Relaxed point defects in Zr4CN3 (P63/mmc)

Each is one defect in a periodic cell, named by the atoms that it adds and removes. Nearby atoms may have rearranged, and its site needn't be the most stable one. Unless it was free, the lattice is the bulk crystal's, which may come from another functional.

Cu in place of one Zr atom (C12CuN36Zr47), relaxed in r2SCAN:
96
Lattice="0 0 10.8121 9.7271 5.6159 0 -9.7271 5.6159 0" pbc="T T T"
Zr 1.641 2.799 0.025
Zr 4.848 2.799 0.025
Zr -6.482 5.638 0.025
N 1.539 0.888 1.243
N 3.245 3.844 1.243
N -4.776 6.504 1.243
N -3.235 3.746 1.286
C 0.033 3.727 1.32
C 6.457 3.728 1.32
C -6.482 3.781 1.32
N -1.616 6.549 1.286
N 8.106 6.549 1.286
N 1.627 6.558 1.286
N 4.863 6.558 1.286
N -0.003 9.362 1.286
Zr 0.018 1.828 2.693
Zr -3.24 1.873 2.698
Zr -8.135 4.718 2.693
Zr -4.829 4.717 2.693
Zr -1.616 4.68 2.699
Zr 1.671 4.691 2.693
Zr 4.819 4.691 2.693
Zr 8.106 4.68 2.699
Zr -3.255 7.444 2.693
Zr 0.002 7.489 2.698
Zr 3.245 7.492 2.699
Cu 3.247 1.875 3.234
N -1.616 0.933 4.111
N 1.571 0.907 4.119
N -3.237 3.749 4.111
C 0.032 3.729 4.083
C 6.458 3.729 4.083
C -6.482 3.779 4.083
N 3.244 3.809 4.119
N -4.806 6.521 4.119
N -1.62 6.549 4.111
N 1.628 6.554 4.111
N 4.861 6.554 4.111
N 0 9.365 4.111
Zr -4.856 2.816 5.396
Zr -1.615 2.802 5.396
Zr 1.622 2.81 5.411
Zr 4.867 2.81 5.411
Zr -6.482 5.615 5.411
Zr -3.219 5.606 5.437
Zr 0.011 5.619 5.396
Zr 3.245 5.641 5.437
Zr 6.479 5.618 5.396
Zr 9.709 5.606 5.436
Zr -1.622 8.418 5.396
Zr 1.619 8.432 5.396
C -3.24 1.873 6.709
N 0.007 1.876 6.693
C 3.245 1.873 6.711
N -8.098 4.684 6.693
N -4.866 4.684 6.693
N -1.599 4.67 6.692
N 1.623 4.676 6.693
N 4.866 4.676 6.693
N 8.089 4.67 6.693
N -3.245 7.492 6.693
C 0.003 7.49 6.709
N 3.245 7.512 6.692
Zr -1.612 0.934 8.103
Zr 1.607 0.928 8.112
Zr -0.001 3.748 8.108
Zr 6.491 3.748 8.108
Zr -3.24 3.753 8.103
Zr 3.245 3.764 8.112
Zr -4.845 6.544 8.112
Zr -1.625 6.55 8.103
Zr 1.63 6.549 8.103
Zr 4.86 6.549 8.103
Zr 0.003 9.369 8.103
Zr 3.245 9.357 8.108
C -3.24 1.873 9.498
N 0.01 1.877 9.518
C 3.245 1.873 9.516
N -8.097 4.686 9.518
N -4.867 4.686 9.518
N -1.589 4.664 9.508
N 1.624 4.674 9.518
N 4.866 4.673 9.518
N 8.078 4.664 9.508
N -3.247 7.493 9.518
C 0.003 7.489 9.498
N 3.245 7.524 9.508
Zr -4.855 2.821 10.809
Zr -1.612 2.799 10.809
Zr -3.216 5.603 10.769
Zr 0.015 5.617 10.809
Zr 3.245 5.645 10.769
Zr 6.474 5.616 10.809
Zr 9.705 5.603 10.769
Zr -1.626 8.415 10.809
Zr 1.618 8.437 10.809

Cu in place of one C atom (C11CuN36Zr48), relaxed in r2SCAN:
96
Lattice="0 0 10.8121 9.7271 5.6159 0 -9.7271 5.6159 0" pbc="T T T"
C -6.485 3.744 1.302
C 6.485 3.744 1.302
N -3.272 3.759 1.287
N 3.272 3.759 1.287
N -8.104 6.519 1.287
N 8.104 6.519 1.287
N -4.884 6.564 1.285
N -1.649 6.57 1.287
N 1.649 6.57 1.287
N 4.884 6.564 1.285
N 0 9.336 1.285
Cu 0 3.744 1.62
Zr -3.227 1.881 2.683
Zr 3.227 1.881 2.683
Zr -4.886 4.703 2.704
Zr 4.886 4.703 2.704
Zr -3.274 7.495 2.704
Zr 0 7.47 2.683
Zr 3.274 7.495 2.704
Zr -1.612 10.265 2.704
Zr 1.612 10.265 2.704
Zr 0 1.643 2.767
Zr -1.819 4.794 2.767
Zr 1.819 4.794 2.767
C 0 3.744 3.932
C -6.485 3.744 4.102
N -3.257 3.74 4.131
N 3.257 3.74 4.131
C 6.485 3.744 4.102
N -8.095 6.541 4.131
N 8.095 6.541 4.131
N -4.892 6.568 4.12
N -1.626 6.567 4.131
N 1.626 6.567 4.131
N 4.892 6.568 4.12
N 0 9.327 4.12
Zr -4.857 2.815 5.403
Zr -1.618 2.81 5.403
Zr 1.618 2.81 5.403
Zr 4.857 2.815 5.403
Zr -6.494 5.618 5.403
Zr -3.272 5.633 5.427
Zr 0 5.613 5.403
Zr 3.272 5.633 5.427
Zr 6.494 5.618 5.403
Zr -1.624 8.415 5.403
Zr 1.624 8.415 5.403
Zr 0 11.198 5.427
C -3.229 1.88 6.712
N 0 1.878 6.684
C 3.229 1.88 6.712
N -4.875 4.68 6.704
N -1.616 4.677 6.684
N 1.616 4.677 6.684
N 4.875 4.68 6.704
N -3.249 7.498 6.704
C 0 7.472 6.712
N 3.249 7.498 6.704
N -1.627 10.285 6.704
N 1.627 10.285 6.704
Zr -1.602 0.929 8.101
Zr 1.602 0.929 8.101
Zr -6.485 3.744 8.106
Zr 0 3.744 8.121
Zr 6.485 3.744 8.106
Zr -3.239 3.764 8.101
Zr 3.239 3.764 8.101
Zr -4.852 6.545 8.108
Zr -1.637 6.539 8.101
Zr 1.637 6.539 8.101
Zr 4.852 6.545 8.108
Zr 0 9.373 8.108
N 0 1.874 9.52
N -4.87 4.68 9.513
N -1.619 4.679 9.52
N 1.619 4.679 9.52
N 4.87 4.68 9.513
C -6.482 7.486 9.491
N -3.245 7.493 9.513
C 0 7.491 9.491
N 3.245 7.493 9.513
C 6.482 7.486 9.491
N -1.624 10.291 9.513
N 1.624 10.291 9.513
Zr -1.69 2.768 10.743
Zr 1.69 2.768 10.743
Zr 0 5.696 10.743
Zr -4.869 2.817 10.809
Zr 4.869 2.817 10.809
Zr -6.49 5.607 10.809
Zr -3.249 5.62 10.804
Zr 3.249 5.62 10.804
Zr 6.49 5.607 10.809
Zr -1.631 8.424 10.809
Zr 1.631 8.424 10.809
Zr 0 11.224 10.804

Cu in place of one N atom (C12CuN35Zr48), relaxed in r2SCAN:
96
Lattice="0 0 10.8121 9.7271 5.6159 0 -9.7271 5.6159 0" pbc="T T T"
Zr -1.632 2.812 0.001
Zr -3.241 5.607 0.001
Zr -1.606 8.428 0.001
Zr 0.003 11.223 0.001
N -1.604 0.946 1.288
N -3.24 3.746 1.292
C -0.027 3.757 1.303
N -8.115 6.505 1.291
N -4.85 6.505 1.291
N -1.633 6.562 1.288
N 1.588 6.588 1.292
N 4.902 6.588 1.292
C 3.245 9.346 1.306
C -3.21 9.373 1.303
N 0.003 9.362 1.292
Cu 3.245 3.729 1.509
Zr -3.209 1.885 2.707
Zr 0.017 1.878 2.691
Zr -4.852 4.654 2.708
Zr -1.643 4.699 2.704
Zr 8.133 4.699 2.704
Zr -6.482 7.267 2.75
Zr -3.254 7.494 2.691
Zr -0.028 7.501 2.707
Zr 3.245 7.471 2.683
Zr 1.615 10.27 2.708
Zr 1.476 4.787 2.764
Zr 5.014 4.787 2.765
N -1.597 0.95 4.12
N 1.605 0.926 4.134
N -3.238 3.745 4.12
C -0.016 3.739 4.118
N 3.245 3.754 4.105
N -4.842 6.542 4.134
N -1.64 6.566 4.12
N 1.621 6.574 4.138
N 4.869 6.573 4.138
C 3.245 9.338 4.102
C -3.221 9.355 4.118
N 0.001 9.36 4.12
Zr 0.007 0.003 5.406
Zr -1.619 2.808 5.411
Zr 1.632 2.818 5.398
Zr 4.858 2.818 5.398
Zr -6.482 5.596 5.427
Zr -3.244 5.619 5.406
Zr -0.022 5.625 5.429
Zr 3.245 5.607 5.404
Zr 6.512 5.625 5.429
Zr -1.618 8.424 5.411
Zr 1.625 8.419 5.407
Zr 4.865 8.419 5.407
C -3.239 1.876 6.723
N 0.009 1.879 6.697
C 3.245 1.875 6.712
N -4.864 4.674 6.704
N -1.621 4.68 6.704
N 1.624 4.678 6.689
N 4.866 4.678 6.689
N -3.247 7.495 6.697
C 0.002 7.492 6.723
N 3.245 7.486 6.696
N -1.616 10.296 6.704
N 1.627 10.29 6.704
Zr -6.482 3.758 8.113
Zr -3.239 3.758 8.103
Zr 0.001 3.753 8.105
Zr 3.245 3.761 8.131
Zr 6.488 3.753 8.105
Zr -8.109 6.544 8.101
Zr -4.855 6.544 8.101
Zr -1.625 6.545 8.11
Zr 1.632 6.547 8.107
Zr 4.858 6.547 8.107
Zr 8.115 6.545 8.11
Zr 0.001 9.374 8.103
C -3.24 1.875 9.495
N -0.019 1.865 9.5
N -8.105 4.679 9.513
N -4.859 4.679 9.513
N -1.617 4.68 9.513
N 1.597 4.686 9.504
N 4.892 4.686 9.504
N 8.107 4.68 9.513
C -6.482 7.483 9.496
N -3.218 7.481 9.5
C 0.003 7.491 9.495
N 3.245 7.529 9.492
Zr 1.544 2.766 10.724
Zr 3.245 5.706 10.711
Zr -4.782 8.382 10.724
Zr -4.853 2.815 10.809
Zr -6.482 5.618 10.798
Zr 0.004 5.617 10.808
Zr 6.486 5.617 10.808
Zr 1.616 8.431 10.809
